Relaxed surfaces of Ta8Sn (Immm)

Miller indices refer to the conventional cell with roughly a = 10.2 Å, b = 9.5 Å, c = 3.4 Å. A slab's termination, or an adsorbate's site, needn't be the most stable one. Unless it was free, the lattice is the bulk crystal's, which may come from another functional.

A (110) slab (2 Sn and 16 Ta atoms), relaxed in r2SCAN with the first 6 atoms held:
18
Lattice="3.4273 0 0 1.7137 6.9645 0 0 0 26.5462" pbc="T T F"
Ta 3.427 2.153 12.144
Ta 1.714 4.455 12.061
Ta 3.427 6.801 12.058
Sn 0 0 14.427
Ta 3.427 4.59 14.402
Ta 1.714 2.374 14.451
Sn 3.427 6.606 7.424
Ta 1.714 4.215 7.532
Ta 3.427 2.053 7.62
Ta 3.427 4.402 9.734
Ta 1.714 2.085 9.814
Ta 1.714 6.703 9.884
Ta 3.427 2.38 16.741
Ta 1.714 4.702 16.705
Ta 1.714 0.054 16.857
Ta 1.714 2.389 18.929
Ta 3.427 4.702 18.911
Ta 3.427 0.06 19.016

A (031) slab (5 Sn and 40 Ta atoms), relaxed in r2SCAN:
45
Lattice="8.6564 0 0 2.7245 8.2165 0 0 0 24.302" pbc="T T F"
Sn 4.152 2.997 7.088
Ta 6.11 0.147 7.592
Ta 0.262 0.189 7.649
Ta 3.245 0.177 7.637
Ta 1.189 3.024 7.637
Ta 7.066 3.004 7.583
Ta 7.857 5.672 7.571
Ta 2.063 5.753 7.592
Ta 5.076 5.761 7.583
Ta 4.911 1.459 9.74
Ta 2.931 4.202 9.74
Ta 7.766 1.51 9.769
Ta 5.823 4.204 9.765
Ta 3.877 6.896 9.769
Sn 2.024 1.461 9.9
Ta 8.693 4.264 9.855
Ta 6.783 6.909 9.855
Ta 9.673 6.984 9.867
Ta 5.719 0.047 12.095
Ta 3.762 2.716 12.082
Ta 1.844 5.413 12.095
Sn 0 0 12.151
Ta 6.633 2.803 12.151
Ta 9.537 2.803 12.207
Ta 4.748 5.413 12.151
Ta 7.619 5.501 12.221
Ta 5.662 8.17 12.207
Ta 1.708 1.233 14.435
Ta 4.598 1.308 14.447
Ta 2.688 3.952 14.447
Sn 9.357 6.755 14.403
Ta 7.504 1.321 14.533
Ta 5.558 4.013 14.537
Ta 3.615 6.707 14.533
Ta 8.45 4.015 14.562
Ta 6.47 6.757 14.562
Ta 3.524 2.544 16.731
Ta 6.305 2.455 16.719
Ta 9.318 2.463 16.71
Ta 4.315 5.212 16.719
Ta 10.192 5.193 16.665
Ta 8.136 8.039 16.665
Ta 11.119 8.028 16.653
Ta 5.271 8.069 16.71
Sn 7.229 5.219 17.214

A (301) slab (5 Sn and 40 Ta atoms), relaxed in r2SCAN:
45
Lattice="8.6564 0 0 -3.3819 7.9685 0 0 0 24.6241" pbc="T T F"
Sn 0.651 5.299 6.999
Ta 2.884 0.016 7.615
Ta 8.576 0.054 7.554
Ta 4.72 2.606 7.647
Ta -1.051 2.71 7.602
Ta 6.386 5.307 7.615
Ta 2.37 7.877 7.602
Ta 1.871 2.654 7.657
Ta 3.563 5.21 7.657
Ta 0.881 1.317 9.844
Ta 4.406 6.643 9.844
Ta 3.765 1.255 9.945
Ta 6.647 1.33 9.858
Ta -0.167 3.95 9.868
Ta 5.59 4.012 9.945
Ta 1.573 6.579 9.868
Ta 2.731 3.922 9.987
Sn -1.302 6.592 10.007
Ta -1.134 2.699 12.227
Ta 2.347 7.957 12.227
Sn 0 0 12.312
Ta 1.724 2.604 12.312
Ta 4.604 2.682 12.312
Ta 0.67 5.286 12.312
Ta 3.551 5.364 12.312
Ta 2.928 0.011 12.397
Ta 6.408 5.269 12.397
Sn 6.577 1.376 14.618
Ta 2.544 4.046 14.637
Ta -0.316 3.956 14.679
Ta 1.509 6.713 14.679
Ta 0.868 1.326 14.781
Ta 3.701 1.389 14.756
Ta 5.442 4.019 14.756
Ta -1.372 6.638 14.766
Ta 4.393 6.651 14.781
Ta 2.905 0.091 17.022
Ta -1.112 2.661 17.009
Ta 1.712 2.759 16.967
Ta 3.404 5.315 16.967
Ta 6.326 5.259 17.022
Ta 0.554 5.363 16.978
Ta 2.391 7.952 17.009
Ta -3.301 7.915 17.07
Sn 4.624 2.669 17.625

A (211) slab (4 Sn and 32 Ta atoms), relaxed in r2SCAN:
36
Lattice="7.1722 0 0 1.6251 8.5025 0 0 0 24.8514" pbc="T T F"
Ta 4.923 2.094 7.727
Ta 5.593 4.852 7.678
Ta 6.027 7.613 7.731
Sn 1.727 8.457 7.96
Ta 7.589 2.883 8.364
Ta 8.164 5.657 8.459
Ta 2.737 0.786 9.105
Ta 3.189 3.605 9.239
Ta 3.754 6.422 9.228
Ta 5.342 1.205 10.195
Ta 5.892 4.046 10.239
Ta 6.377 6.888 10.26
Sn 0.832 1.902 11.041
Ta 1.903 7.563 11.043
Ta 1.383 4.764 11.055
Ta 3.519 2.576 11.936
Ta 4.529 8.287 11.934
Ta 4.065 5.426 11.966
Ta 5.563 0.322 12.886
Ta 6.11 3.172 12.916
Ta 6.725 5.963 12.918
Ta 1.074 0.983 13.796
Sn 1.625 3.846 13.81
Ta 2.178 6.687 13.809
Ta 3.737 1.702 14.613
Ta 4.877 7.362 14.591
Ta 4.286 4.543 14.657
Ta 6.44 2.142 15.612
Ta 7.5 7.828 15.623
Ta 6.892 4.961 15.747
Ta 1.465 0.091 16.393
Ta 2.04 2.865 16.487
Sn 2.355 5.793 16.891
Ta 4.706 3.653 17.125
Ta 5.227 6.637 17.12
Ta 4.036 0.895 17.174

A (141) slab (12 Sn and 96 Ta atoms), relaxed in r2SCAN:
108
Lattice="8.6564 0 0 -0.8636 19.9262 0 0 0 26.4537" pbc="T T F"
Sn 1.259 3.801 7.362
Ta 4.13 4.085 7.706
Ta 6.876 3.873 7.818
Ta 5.072 1.478 8.197
Ta 5.882 11.535 8.238
Ta 2.305 1.233 8.261
Ta 7.959 1.352 8.312
Ta 3.071 11.189 8.294
Ta 0.133 11.328 8.324
Ta 1.32 8.844 8.848
Ta 7.052 9.044 8.762
Ta 5.16 18.74 8.787
Ta 4.141 8.74 8.883
Ta -0.73 18.642 8.89
Ta 2.275 18.629 8.914
Sn 3.097 15.795 8.955
Sn 8.144 6.244 9.106
Ta 2.386 6.055 9.293
Ta 5.182 5.977 9.39
Ta 0.115 15.875 9.422
Ta 6.009 16.031 9.372
Ta 4.187 13.272 9.915
Ta 3.018 3.363 10.015
Ta 1.256 13.286 9.994
Ta 7.048 13.387 9.992
Ta 0.1 3.391 10.067
Ta 5.863 3.265 10.164
Ta 1.064 0.686 10.626
Ta 5.064 10.707 10.649
Ta 3.988 0.729 10.678
Ta 2.185 10.652 10.744
Ta 7.925 10.702 10.749
Ta 6.878 0.63 10.752
Ta 3.942 17.896 11.194
Ta 3.098 7.923 11.304
Sn 6.029 8.038 11.308
Ta 0.266 8.051 11.322
Ta 6.8 17.869 11.275
Sn 1.029 17.854 11.364
Ta 6.869 5.32 11.942
Ta 1.07 5.37 11.863
Ta 2.041 15.228 11.867
Ta 4.932 15.259 11.872
Ta 3.928 5.257 11.979
Ta 7.813 15.259 11.97
Ta 3.085 12.717 12.494
Ta 1.962 2.732 12.57
Ta 7.734 2.71 12.59
Ta 0.18 12.652 12.647
Ta 5.95 12.673 12.617
Ta 4.831 2.624 12.685
Ta 2.814 0.011 13.188
Sn 3.985 10.003 13.228
Ta 4.768 19.84 13.162
Sn 7.704 19.887 13.225
Ta 1.083 9.952 13.265
Ta 6.922 10.049 13.292
Ta 7.721 7.339 13.768
Ta 2.852 17.237 13.807
Ta 5.739 17.216 13.837
Ta 1.934 7.231 13.884
Ta 4.819 7.253 13.864
Ta -0.053 17.172 13.96
Ta 5.684 4.643 14.511
Ta -0.032 4.706 14.474
Ta 3.877 14.63 14.484
Ta 2.827 4.593 14.591
Ta 6.757 14.63 14.581
Ta 0.992 14.661 14.587
Ta 3.631 1.912 15.132
Sn 6.524 1.925 15.146
Ta 0.798 2.04 15.15
Sn 2.004 12.035 15.09
Ta 4.889 12.02 15.179
Ta 7.747 11.993 15.259
Ta 5.675 9.333 15.702
Ta 0.848 19.237 15.71
Ta 3.764 19.187 15.705
Ta -0.091 9.234 15.775
Ta 2.833 9.277 15.827
Ta 6.625 19.182 15.804
Ta 6.69 6.698 16.289
Ta 0.878 6.6 16.439
Ta 3.797 6.572 16.387
Ta 4.641 16.502 16.462
Ta 1.777 16.604 16.46
Ta 7.503 16.617 16.538
Ta 2.918 14.015 17.032
Ta 7.371 3.986 17.064
Ta 5.68 13.858 17.081
Ta 1.511 3.908 17.161
Sn 4.408 3.719 17.348
Ta 0.758 11.26 17.54
Sn -0.064 14.095 17.499
Ta 2.576 1.119 17.605
Ta 8.412 1.223 17.571
Ta 3.763 11.248 17.563
Ta 5.501 0.919 17.692
Ta 6.529 11.149 17.667
Ta 4.594 8.611 18.142
Ta 2.9 18.561 18.129
Ta 1.591 8.73 18.192
Ta 5.807 18.354 18.215
Ta -0.038 18.7 18.159
Ta 7.48 8.486 18.256
Ta 5.677 6.09 18.635
Ta -0.234 5.878 18.748
Sn 2.637 6.162 19.092

A (411) slab (12 Sn and 96 Ta atoms), relaxed in r2SCAN:
108
Lattice="8.6564 0 0 2.1784 19.2429 0 0 0 26.9341" pbc="T T F"
Sn 8.074 3.702 7.333
Ta 2.432 3.711 7.698
Ta 5.176 3.845 7.81
Ta 3.976 1.3 8.336
Ta 1.109 1.393 8.345
Ta 6.803 1.282 8.357
Ta 6.481 10.912 8.401
Ta 9.424 10.926 8.434
Ta 3.66 11.084 8.38
Ta 5.348 8.449 8.881
Ta 2.414 8.626 8.879
Ta 2.283 18.037 8.873
Ta 5.112 17.961 8.95
Ta 7.979 18.018 8.948
Ta 8.17 8.491 8.955
Sn 6.774 15.322 9.011
Sn 1.181 5.87 9.278
Ta 4.113 5.824 9.398
Ta 6.903 5.807 9.392
Ta 9.706 15.493 9.548
Ta 3.881 15.479 9.553
Ta 5.462 12.907 10.078
Ta 8.384 12.908 10.119
Ta 2.585 12.954 10.148
Ta 3.108 3.246 10.221
Ta 8.9 3.21 10.229
Ta 5.987 3.213 10.253
Ta 2.03 0.636 10.838
Ta 7.824 0.626 10.784
Ta 4.484 10.316 10.786
Ta 7.342 10.302 10.846
Ta 4.912 0.596 10.891
Ta 1.607 10.283 10.894
Ta 6.265 7.669 11.4
Sn 3.337 7.709 11.483
Ta 9.104 7.693 11.484
Ta 5.913 17.242 11.477
Ta 3.066 17.311 11.466
Sn 8.786 17.312 11.61
Ta 7.983 5.128 12.141
Ta 5.098 5.177 12.133
Ta 7.632 14.728 12.095
Ta 1.842 14.82 12.139
Ta 2.189 5.126 12.179
Ta 4.719 14.732 12.177
Ta 6.485 12.265 12.695
Ta 1.137 2.598 12.788
Ta 4.071 2.581 12.801
Ta 3.64 12.178 12.816
Ta 9.412 12.231 12.793
Ta 6.939 2.556 12.85
Sn 5.408 9.631 13.431
Ta 8.316 9.589 13.403
Ta 5.117 19.2 13.423
Ta 5.758 0.033 13.531
Ta 2.478 9.664 13.511
Sn 2.188 19.234 13.503
Ta 1.347 7.04 14.133
Ta 4.281 7.024 14.146
Ta 7.134 7.066 14.084
Ta 6.84 16.633 14.141
Ta 3.956 16.687 14.118
Ta 9.767 16.599 14.239
Ta 8.975 4.445 14.801
Ta 3.228 4.495 14.755
Ta 6.091 4.494 14.793
Ta 5.753 14.044 14.795
Ta 2.877 14.132 14.757
Ta 8.62 14.137 14.839
Sn 7.466 11.553 15.324
Ta 4.97 1.929 15.45
Sn 2.08 1.912 15.451
Ta 7.808 1.953 15.534
Ta 1.682 11.622 15.457
Ta 4.53 11.554 15.468
Ta 9.162 9.026 16.043
Ta 5.989 18.581 16.04
Ta 3.387 8.986 16.096
Ta 6.25 8.996 16.15
Ta 3.111 18.549 16.148
Ta 8.91 18.562 16.088
Ta 2.309 6.376 16.713
Ta 5.174 6.411 16.705
Ta 8.086 6.408 16.682
Ta 5.011 15.911 16.786
Ta 7.868 15.956 16.815
Ta 2.134 15.957 16.856
Ta 3.715 13.385 17.381
Ta 6.546 13.371 17.386
Ta 1.304 3.798 17.536
Ta 7.171 3.815 17.542
Sn 4.237 3.752 17.656
Sn 9.478 13.543 17.923
Ta 5.904 1.131 17.979
Ta 8.273 10.847 17.986
Ta 2.484 10.903 17.984
Ta 3.004 0.996 18.056
Ta 8.725 1.172 18.053
Ta 5.313 10.827 18.061
Ta 6.828 17.939 18.5
Ta 9.771 17.953 18.533
Ta 4.309 8.228 18.589
Ta 1.442 8.322 18.598
Ta 7.27 8.34 18.577
Ta 3.936 17.781 18.554
Ta 8.898 5.776 19.124
Ta 2.986 5.911 19.236
Sn 6 5.919 19.601

A (210) slab (10 Sn and 80 Ta atoms), relaxed in r2SCAN:
90
Lattice="6.8547 0 0 0 21.6326 0 0 0 26.0916" pbc="T T F"
Sn 0 0.105 7.587
Ta 0.005 14.673 7.744
Ta 3.424 14.68 7.763
Ta 1.712 9.603 8.419
Ta 5.142 9.599 8.419
Ta 1.696 16.729 8.36
Ta 5.161 16.728 8.358
Ta 1.815 2.209 8.485
Ta 5.036 2.206 8.481
Ta 0 11.637 8.888
Ta 3.428 11.639 8.886
Ta 3.427 18.814 9.011
Ta 0.002 18.924 9.005
Ta 6.852 4.236 9.073
Ta 3.428 4.334 9.081
Sn 1.697 6.625 9.585
Sn 5.156 6.627 9.587
Ta 1.711 13.889 9.669
Ta 5.145 13.889 9.663
Ta 1.841 21.021 9.668
Ta 5.016 21.019 9.671
Ta 0.001 8.888 10.397
Ta 3.426 8.883 10.391
Ta 6.854 1.608 10.519
Ta -0.001 16.031 10.511
Ta 3.429 16.025 10.517
Ta 3.427 1.622 10.623
Ta 1.716 11.065 11.055
Ta 5.139 11.052 11.06
Ta 1.704 3.816 11.232
Ta 5.151 3.818 11.233
Ta 1.713 18.234 11.161
Ta 5.142 18.234 11.159
Ta 0 20.492 11.774
Ta 3.426 20.439 11.879
Ta 3.428 6.017 11.99
Ta 6.854 6.008 12
Sn 3.447 13.233 12
Sn 6.836 13.227 12.003
Ta 1.714 8.206 12.629
Ta 5.141 8.214 12.636
Ta 1.71 15.429 12.748
Ta 1.702 0.913 12.779
Ta 5.152 0.912 12.781
Ta 5.145 15.436 12.751
Ta 3.439 10.43 13.312
Ta 6.843 10.43 13.31
Ta 3.431 17.546 13.343
Ta 6.85 17.539 13.341
Ta 0 3.128 13.456
Ta 3.427 3.137 13.462
Ta 1.713 5.326 14.102
Ta 5.142 5.334 14.092
Sn 1.694 19.742 14.092
Sn 5.16 19.748 14.088
Ta 1.715 12.536 14.212
Ta 5.141 12.483 14.317
Ta 3.437 7.526 14.859
Ta 6.845 7.524 14.859
Ta 3.428 14.741 14.931
Ta 6.854 14.741 14.932
Ta 0.002 0.291 15.032
Ta 3.425 0.277 15.036
Ta 1.714 9.721 15.468
Ta 5.142 9.735 15.573
Ta 1.712 16.95 15.575
Ta 5.142 16.944 15.581
Ta 1.715 2.46 15.7
Ta 5.14 2.455 15.695
Ta 0.125 11.956 16.421
Ta 3.3 11.954 16.423
Ta 3.43 19.086 16.423
Ta 6.851 19.086 16.429
Sn 3.444 4.717 16.506
Sn 6.84 4.715 16.504
Ta 1.713 7.008 17.011
Ta 5.144 7.106 17.019
Ta 5.139 14.051 17.086
Ta 1.714 14.161 17.08
Ta 1.713 21.336 17.205
Ta 5.141 21.338 17.203
Ta 0.105 9.136 17.611
Ta 3.326 9.133 17.606
Ta 3.429 1.74 17.673
Ta 6.854 1.743 17.673
Ta 3.445 16.246 17.732
Ta 6.835 16.247 17.734
Ta 1.717 18.295 18.329
Ta 5.136 18.302 18.347
Sn 5.141 11.238 18.504

A (011) slab (4 Sn and 32 Ta atoms), relaxed in r2SCAN:
36
Lattice="7.1722 0 0 0.0127 7.1722 0 0 0 26.7168" pbc="T T F"
Ta 2.776 0.264 7.722
Ta 0.269 2.776 7.722
Ta 4.995 4.986 7.729
Sn 7.143 7.13 8.165
Ta 4.768 2.393 8.55
Ta 2.401 4.764 8.55
Ta 2.068 2.064 9.609
Ta 6.873 4.516 9.604
Ta 4.528 6.865 9.604
Ta 6.579 1.84 10.606
Ta 1.852 6.576 10.606
Ta 4.247 4.239 10.673
Ta 3.929 1.61 11.776
Ta 1.617 3.926 11.776
Sn 6.381 6.37 11.792
Ta 1.277 1.274 12.815
Ta 6.112 3.625 12.797
Ta 3.636 6.106 12.797
Ta 5.788 1.095 13.92
Ta 3.452 3.446 13.902
Ta 1.105 5.786 13.92
Ta 3.111 0.794 14.94
Ta 0.8 3.11 14.94
Sn 5.532 5.522 14.925
Ta 0.482 0.481 16.044
Ta 5.321 2.879 16.111
Ta 2.889 5.316 16.111
Ta 5.028 0.204 17.113
Ta 2.661 2.656 17.108
Ta 0.213 5.027 17.113
Ta 7.132 2.327 18.166
Ta 2.34 7.128 18.166
Sn 4.77 4.762 18.552
Ta 4.46 1.944 18.995
Ta 1.952 4.456 18.995
Ta 6.918 6.906 18.988

A (141) slab (6 Sn and 48 Ta atoms), relaxed in r2SCAN with the first 22 atoms held:
54
Lattice="8.6564 0 0 3.8964 9.9631 0 0 0 25.8461" pbc="T T F"
Ta 6.924 0.677 10.699
Ta 11.661 7.949 11.298
Sn 5.932 7.988 11.303
Ta 8.86 8.027 11.307
Ta 9.7 5.336 11.906
Ta 3.913 5.27 11.957
Ta 6.818 5.278 11.969
Ta 2.019 2.718 12.572
Ta 4.889 2.652 12.623
Ta 7.77 2.71 12.56
Sn 0 0 13.227
Ta 2.928 0.039 13.231
Ta 9.625 9.924 13.223
Ta 7.664 7.311 13.83
Ta 10.534 7.245 13.882
Ta 4.782 7.253 13.893
Ta 2.853 4.628 14.548
Ta 5.735 4.685 14.485
Ta 8.64 4.693 14.496
Ta 3.693 1.936 15.147
Ta 0.892 2.014 15.155
Sn 6.621 1.975 15.151
Sn 9.883 3.886 7.336
Ta 6.843 3.84 7.724
Ta 4.099 4.059 7.661
Ta 2.287 1.327 8.202
Ta 5.076 1.469 8.153
Ta 7.964 1.366 8.255
Ta 7.084 8.811 8.79
Ta 9.952 8.782 8.813
Ta 4.066 8.729 8.853
Sn 8.131 6.12 9.16
Ta 5.154 5.948 9.34
Ta 2.378 6.066 9.277
Ta 3.033 3.365 10.005
Ta 5.891 3.288 10.114
Ta 8.788 3.366 10.06
Ta 1.109 0.72 10.589
Ta 4.029 0.729 10.675
Ta 8.569 9.225 15.73
Ta 5.663 9.268 15.716
Ta 11.433 9.237 15.802
Ta 6.558 6.636 16.444
Ta 9.436 6.534 16.484
Ta 3.645 6.651 16.503
Ta 1.782 3.86 17.014
Ta 7.663 3.978 16.985
Sn 4.683 3.987 17.358
Ta 2.639 1.126 17.616
Ta 8.476 1.235 17.563
Ta 5.542 0.986 17.651
Ta 7.678 8.644 18.144
Ta 10.594 8.43 18.211
Ta 4.734 8.707 18.153

A (101) slab (4 Sn and 32 Ta atoms), relaxed in r2SCAN:
36
Lattice="7.1722 0 0 -0.8062 7.1268 0 0 0 26.8498" pbc="T T F"
Ta 4.735 2.177 7.761
Ta -0.127 4.453 7.818
Ta 1.927 6.752 7.818
Sn 7.058 0.102 8.093
Ta 2.132 2.282 8.593
Ta 4.338 4.751 8.593
Ta 4.525 0.272 9.646
Ta 6.605 2.6 9.646
Ta 1.678 4.907 9.733
Ta 1.816 0.447 10.65
Ta 3.953 2.876 10.711
Ta 6.126 5.272 10.65
Ta 1.28 3.05 11.833
Ta 3.48 5.512 11.833
Sn 6.371 0.716 11.867
Ta 3.61 0.966 12.842
Ta 5.812 3.431 12.842
Ta 0.797 5.695 12.899
Ta 1.106 1.229 14.008
Ta 3.112 3.626 13.951
Ta 5.269 5.89 14.008
Sn 5.517 1.478 14.983
Ta 0.43 3.809 15.017
Ta 2.629 6.272 15.017
Ta -0.043 6.445 16.139
Ta 2.9 1.748 16.2
Ta 4.955 4.049 16.2
Ta 2.231 4.414 17.117
Ta 0.19 1.923 17.203
Ta 4.477 6.722 17.203
Ta -0.429 4.57 18.257
Ta 1.777 7.039 18.257
Sn 4.83 2.092 18.757
Ta 1.982 2.569 19.032
Ta 4.036 4.868 19.032
Ta 7.152 0.018 19.089

A (121) slab (4 Sn and 32 Ta atoms), relaxed in r2SCAN:
36
Lattice="7.1722 0 0 -0.8316 8.6164 0 0 0 24.7994" pbc="T T F"
Ta 3.271 0.192 7.71
Ta 2.824 2.96 7.7
Ta 2.668 5.751 7.704
Sn -0.141 6.58 8.039
Ta 0.674 0.932 8.418
Ta 0.285 3.726 8.456
Ta 4.387 7.409 9.13
Ta 5.068 1.613 9.314
Ta 4.71 4.481 9.269
Ta 2.403 2.209 10.228
Ta 2.051 5.066 10.18
Ta 1.789 7.919 10.168
Ta -0.279 2.916 11.001
Ta 6.562 5.714 11.031
Sn 6.302 8.596 11.064
Ta 4.451 0.638 11.93
Ta 4.269 3.525 11.98
Ta 3.921 6.393 11.955
Ta 1.6 4.19 12.845
Ta 1.253 7.057 12.819
Ta 1.902 1.328 12.869
Sn 6.392 1.987 13.735
Ta 6.132 4.869 13.768
Ta 5.8 7.667 13.799
Ta 3.733 2.663 14.631
Ta 3.47 5.517 14.62
Ta 3.119 8.373 14.572
Ta 1.285 0.353 15.486
Ta 0.811 6.101 15.53
Ta 1.135 3.173 15.669
Ta 5.236 6.856 16.343
Ta 5.679 1.034 16.382
Sn 5.663 4.002 16.76
Ta 3.082 1.774 17.09
Ta 2.854 4.831 17.095
Ta 2.698 7.622 17.1
